Relaxed structures: F-43m GaP(110) on Pm-3m KMgH3(110)

1 cell of GaP(110) on 1 of KMgH3(110), with [1-10] along [001]; the film is strained by +3.4% and +3.4% in the plane and −1.5% along its normal. The learned potential PET-MAD placed the film on the substrate, for up to three pairs of terminations. DFT then relaxed up to 6 Å on each side of the interface, with the rest of the substrate held and the rest of the film rigid, and the same atoms of each slab alone.

The interface (10 Ga, 21 H, 7 K, 7 Mg and 10 P atoms), relaxed in r2SCAN+rVV10:
55
Lattice="3.9735 0 0 0 5.6194 0 0 0 51.2" pbc="T T F"
H 1.985 4.112 6.706
K 3.972 5.52 7.728
H 3.97 2.632 8.054
Mg 1.986 2.913 8.068
H 1.984 1.316 9.245
H 1.984 4.159 9.481
Mg 1.986 5.608 10.741
H 3.972 0.005 10.759
K 3.972 2.779 10.78
H 1.987 1.405 12.16
H 1.987 4.215 12.16
K 0 0 13.565
H 0 2.81 13.565
Mg 1.987 2.81 13.565
H 1.987 1.405 14.97
H 1.987 4.215 14.97
H 0 0 16.375
Mg 1.987 0 16.375
K 0 2.81 16.375
H 1.987 1.405 17.78
H 1.987 4.215 17.78
K 0 0 19.185
H 0 2.81 19.185
Mg 1.987 2.81 19.185
H 1.986 1.406 20.596
H 1.986 4.212 20.584
K 3.968 2.804 21.96
H 0 5.619 21.986
Mg 1.987 5.609 22.002
H 1.974 4.235 23.403
H 1.993 1.335 23.45
H 3.962 2.8 24.515
Mg 1.954 2.796 24.729
K 0.032 5.613 24.84
H 2.602 4.099 26.134
P 0.996 1.885 27.252
Ga 2.953 3.218 27.518
Ga 1.004 0.523 29.189
P 2.989 4.785 29.252
P 0.994 1.95 31.102
Ga 2.981 3.324 31.128
Ga 0.992 0.523 33.008
P 2.98 4.766 33.009
P 0.993 1.956 34.902
Ga 2.979 3.333 34.901
Ga 0.992 0.523 36.795
P 2.98 4.766 36.795
P 0.993 1.956 38.689
Ga 2.979 3.333 38.688
Ga 0.997 0.509 40.561
P 2.983 4.744 40.59
P 0.999 1.964 42.471
Ga 2.987 3.327 42.531
Ga 0.995 0.14 43.937
P 2.983 4.64 44.513

The strained slab of F-43m GaP(110) alone (10 Ga and 10 P atoms), relaxed in r2SCAN+rVV10:
20
Lattice="3.9735 0 0 0 5.6194 0 0 0 30.72" pbc="T T F"
P 0.982 1.835 6.694
Ga 2.969 2.956 7.271
Ga 0.99 0.521 8.678
P 2.974 4.777 8.738
P 0.989 1.936 10.619
Ga 2.978 3.322 10.646
Ga 0.988 0.524 12.52
P 2.976 4.767 12.521
P 0.989 1.957 14.414
Ga 2.975 3.334 14.414
Ga 0.988 0.524 16.307
P 2.976 4.767 16.308
P 0.989 1.957 18.201
Ga 2.975 3.334 18.201
Ga 0.993 0.51 20.073
P 2.979 4.745 20.102
P 0.995 1.965 21.983
Ga 2.983 3.328 22.043
Ga 0.991 0.141 23.449
P 2.979 4.641 24.026
